Relaxed surfaces of Al2CuAu3 (Pmn21)

Miller indices refer to the conventional cell with roughly a = 3.2 Å, b = 6.7 Å, c = 8.5 Å. A slab's termination, or an adsorbate's site, needn't be the most stable one. Unless it was free, the lattice is the bulk crystal's, which may come from another functional.

A (120) slab (16 Al, 24 Au and 8 Cu atoms), relaxed in RPBE with the first 24 atoms held:
48
Lattice="8.7476 0 0 0 9.45 0 0 0 21.7017" pbc="T T F"
Au 8.069 0.637 9.471
Al 6.499 2.835 9.629
Au 3.755 2.906 9.561
Cu 5.443 5.257 9.572
Au 0.906 7.634 9.559
Al 2.49 0.431 9.669
Al 2.125 5.112 9.712
Al 6.864 7.516 9.672
Au 5.279 0.313 9.782
Cu 1.069 2.69 9.769
Au 8.128 5.041 9.78
Au 3.695 7.309 9.87
Au 8.069 2.908 11.831
Au 0.906 0.454 11.919
Au 3.755 5.176 11.922
Cu 5.443 7.527 11.933
Al 6.864 0.336 12.032
Al 2.49 2.701 12.03
Al 6.499 5.106 11.99
Au 5.279 2.584 12.143
Cu 1.069 4.96 12.13
Au 8.128 7.312 12.141
Al 2.125 7.382 12.073
Au 3.695 0.13 12.231
Au 3.712 0.564 7.111
Au 0.922 5.242 7.113
Au 8.111 7.743 7.071
Al 6.485 0.473 7.249
Au 8.104 2.726 7.299
Al 2.214 2.82 7.304
Cu 5.375 2.848 7.276
Au 3.774 5.04 7.348
Al 6.87 5.186 7.317
Al 2.451 7.544 7.296
Au 5.291 7.462 7.268
Cu 1.065 0.455 7.428
Cu 5.439 0.312 14.273
Al 6.825 2.674 14.406
Au 0.918 2.756 14.434
Al 2.496 5.031 14.384
Au 8.148 5.177 14.354
Cu 1.001 7.37 14.426
Al 6.588 7.398 14.398
Au 3.73 7.491 14.402
Al 2.111 0.294 14.452
Au 8.086 0.203 14.591
Au 3.737 2.475 14.631
Au 5.296 4.975 14.589

A (120) slab with H added as an adsorbate (16 Al, 24 Au, 8 Cu and 1 H atoms), relaxed in RPBE with the first 24 atoms held:
49
Lattice="8.7476 0 0 0 9.45 0 0 0 21.7017" pbc="T T F"
Au 8.111 7.743 5.821
Au 3.712 0.564 5.861
Au 0.922 5.242 5.863
Al 6.485 0.473 5.999
Au 8.104 2.726 6.049
Cu 5.375 2.848 6.026
Al 2.451 7.544 6.046
Au 5.291 7.462 6.018
Al 2.214 2.82 6.054
Au 3.774 5.04 6.098
Al 6.87 5.186 6.067
Cu 1.065 0.455 6.178
Au 8.069 0.637 8.221
Au 3.755 2.906 8.311
Cu 5.443 5.257 8.322
Au 0.906 7.634 8.309
Al 2.49 0.431 8.419
Al 6.499 2.835 8.379
Al 6.864 7.516 8.422
Au 5.279 0.313 8.532
Cu 1.069 2.69 8.519
Au 8.128 5.041 8.53
Al 2.125 5.112 8.462
Au 3.695 7.309 8.62
Au 8.053 2.867 10.636
Au 3.746 5.135 10.658
Cu 5.442 7.427 10.688
Au 0.889 0.439 10.753
Cu 1.038 4.904 10.848
Au 3.683 0.05 10.905
Al 6.875 0.275 10.856
Au 5.252 2.531 10.871
Al 2.485 2.663 10.855
Al 6.505 5.037 10.864
Au 8.128 7.25 10.885
Al 2.118 7.323 10.879
Cu 5.306 0.266 13.048
Al 2.45 5.009 13.135
Au 8.232 5.156 13.149
Al 6.578 7.361 13.129
Al 2.351 0.341 13.205
Au 0.944 2.686 13.167
Al 6.743 2.665 13.182
Au 3.711 7.417 13.151
Cu 0.965 7.451 13.238
Au 5.336 4.985 13.393
Au 7.909 0.251 13.463
Au 3.811 2.546 13.492
H 0.773 8.927 14.097

A (120) slab with H added as an adsorbate (16 Al, 24 Au, 8 Cu and 1 H atoms), relaxed in RPBE with the first 24 atoms held:
49
Lattice="8.7476 0 0 0 9.45 0 0 0 21.7017" pbc="T T F"
Au 8.111 7.743 5.821
Au 3.712 0.564 5.861
Au 0.922 5.242 5.863
Al 6.485 0.473 5.999
Au 8.104 2.726 6.049
Cu 5.375 2.848 6.026
Al 2.451 7.544 6.046
Au 5.291 7.462 6.018
Al 2.214 2.82 6.054
Au 3.774 5.04 6.098
Al 6.87 5.186 6.067
Cu 1.065 0.455 6.178
Au 8.069 0.637 8.221
Au 3.755 2.906 8.311
Cu 5.443 5.257 8.322
Au 0.906 7.634 8.309
Al 2.49 0.431 8.419
Al 6.499 2.835 8.379
Al 6.864 7.516 8.422
Au 5.279 0.313 8.532
Cu 1.069 2.69 8.519
Au 8.128 5.041 8.53
Al 2.125 5.112 8.462
Au 3.695 7.309 8.62
Au 0.952 0.482 10.656
Au 8.079 2.873 10.683
Au 3.716 5.2 10.674
Cu 5.451 7.453 10.727
Au 5.254 2.647 10.797
Au 8.138 7.311 10.837
Al 6.81 0.322 10.891
Al 2.47 2.729 10.856
Cu 1.005 5.004 10.909
Al 6.538 5.084 10.861
Al 2.166 7.413 10.925
Au 3.764 0.116 11.027
Al 2.476 5.039 13.148
Cu 5.43 0.124 13.215
Al 2.123 0.334 13.208
Al 6.669 2.617 13.181
Au 1.078 2.787 13.246
Au 8.107 5.037 13.214
Cu 0.844 7.363 13.21
Al 6.844 7.381 13.186
Au 8.122 0.329 13.337
Au 5.236 5.076 13.304
Au 3.918 2.421 13.419
Au 3.483 7.513 13.42
H 5.17 8.079 14.055

A (120) slab with CO added as an adsorbate (16 Al, 24 Au, 1 C, 8 Cu and 1 O atoms), relaxed in RPBE with the first 24 atoms held:
50
Lattice="8.7476 0 0 0 9.45 0 0 0 21.7017" pbc="T T F"
Au 8.111 7.743 5.821
Au 3.712 0.564 5.861
Au 0.922 5.242 5.863
Al 6.485 0.473 5.999
Au 8.104 2.726 6.049
Cu 5.375 2.848 6.026
Al 2.451 7.544 6.046
Au 5.291 7.462 6.018
Al 2.214 2.82 6.054
Au 3.774 5.04 6.098
Al 6.87 5.186 6.067
Cu 1.065 0.455 6.178
Au 8.069 0.637 8.221
Au 3.755 2.906 8.311
Cu 5.443 5.257 8.322
Au 0.906 7.634 8.309
Al 2.49 0.431 8.419
Al 6.499 2.835 8.379
Al 6.864 7.516 8.422
Au 5.279 0.313 8.532
Cu 1.069 2.69 8.519
Au 8.128 5.041 8.53
Al 2.125 5.112 8.462
Au 3.695 7.309 8.62
Au 1.014 0.437 10.63
Au 8.107 2.806 10.625
Au 3.686 5.155 10.675
Cu 5.414 7.358 10.701
Al 2.43 2.716 10.845
Al 6.588 5.055 10.841
Au 5.285 2.671 10.854
Cu 0.971 5.003 10.856
Au 8.105 7.336 10.851
Al 2.164 7.414 10.856
Al 6.698 0.288 10.979
Au 3.896 0.14 11.162
Al 2.076 0.277 13.149
Al 6.842 2.677 13.14
Al 2.371 5.005 13.142
Al 6.633 7.342 13.127
Au 3.684 7.358 13.138
Au 8.24 5.167 13.203
Cu 0.96 7.399 13.19
Au 8.054 0.176 13.311
Au 3.683 2.591 13.321
Au 0.854 2.67 13.288
Au 5.363 4.959 13.342
Cu 5.361 0.263 13.515
C 4.954 0.333 15.357
O 4.816 0.359 16.499

A (120) slab with CO added as an adsorbate (16 Al, 24 Au, 1 C, 8 Cu and 1 O atoms), relaxed in RPBE with the first 24 atoms held:
50
Lattice="8.7476 0 0 0 9.45 0 0 0 21.7017" pbc="T T F"
Au 8.111 7.743 5.821
Au 3.712 0.564 5.861
Au 0.922 5.242 5.863
Al 6.485 0.473 5.999
Au 8.104 2.726 6.049
Cu 5.375 2.848 6.026
Al 2.451 7.544 6.046
Au 5.291 7.462 6.018
Al 2.214 2.82 6.054
Au 3.774 5.04 6.098
Al 6.87 5.186 6.067
Cu 1.065 0.455 6.178
Au 8.069 0.637 8.221
Au 3.755 2.906 8.311
Cu 5.443 5.257 8.322
Au 0.906 7.634 8.309
Al 2.49 0.431 8.419
Al 6.499 2.835 8.379
Al 6.864 7.516 8.422
Au 5.279 0.313 8.532
Cu 1.069 2.69 8.519
Au 8.128 5.041 8.53
Al 2.125 5.112 8.462
Au 3.695 7.309 8.62
Au 3.746 5.14 10.632
Au 0.912 0.443 10.661
Au 8.143 2.914 10.672
Al 6.888 0.338 10.805
Al 6.509 5.077 10.834
Cu 5.405 7.497 10.752
Au 5.35 2.606 10.909
Al 2.448 2.724 10.902
Cu 1.042 5.041 10.901
Au 8.096 7.278 10.867
Al 2.177 7.404 10.856
Au 3.706 0.183 10.965
Cu 5.447 0.33 13.037
Al 2.496 5.061 13.125
Au 8.12 5.134 13.14
Al 6.633 7.435 13.146
Al 2.136 0.33 13.2
Cu 0.958 7.38 13.157
Au 3.686 7.551 13.182
Au 8.104 0.26 13.336
Au 0.984 2.78 13.285
Au 5.25 5.078 13.35
Au 3.827 2.498 13.436
Al 6.753 2.703 13.451
C 6.731 2.729 15.539
O 6.713 2.715 16.688

A (120) slab (16 Al, 24 Au and 8 Cu atoms), relaxed in RPBE with the first 24 atoms held:
48
Lattice="8.7476 0 0 0 9.45 0 0 0 21.7017" pbc="T T F"
Au 8.111 7.743 5.821
Au 3.712 0.564 5.861
Au 0.922 5.242 5.863
Al 6.485 0.473 5.999
Au 8.104 2.726 6.049
Cu 5.375 2.848 6.026
Al 2.451 7.544 6.046
Au 5.291 7.462 6.018
Al 2.214 2.82 6.054
Au 3.774 5.04 6.098
Al 6.87 5.186 6.067
Cu 1.065 0.455 6.178
Au 8.069 0.637 8.221
Au 3.755 2.906 8.311
Cu 5.443 5.257 8.322
Au 0.906 7.634 8.309
Al 2.49 0.431 8.419
Al 6.499 2.835 8.379
Al 6.864 7.516 8.422
Au 5.279 0.313 8.532
Cu 1.069 2.69 8.519
Au 8.128 5.041 8.53
Al 2.125 5.112 8.462
Au 3.695 7.309 8.62
Au 3.744 5.143 10.646
Au 0.928 0.452 10.67
Au 8.114 2.891 10.659
Cu 5.431 7.456 10.735
Al 6.884 0.3 10.825
Au 5.3 2.585 10.826
Al 2.469 2.699 10.88
Cu 1.044 4.995 10.911
Al 6.519 5.062 10.86
Au 8.121 7.264 10.851
Al 2.164 7.379 10.873
Au 3.724 0.124 10.983
Cu 5.457 0.242 13.056
Al 2.508 5.013 13.14
Al 6.661 7.376 13.15
Al 2.145 0.284 13.215
Al 6.763 2.641 13.167
Au 0.998 2.747 13.243
Au 8.143 5.111 13.162
Cu 0.962 7.343 13.182
Au 3.7 7.492 13.187
Au 8.114 0.225 13.35
Au 3.845 2.441 13.393
Au 5.273 5.014 13.363
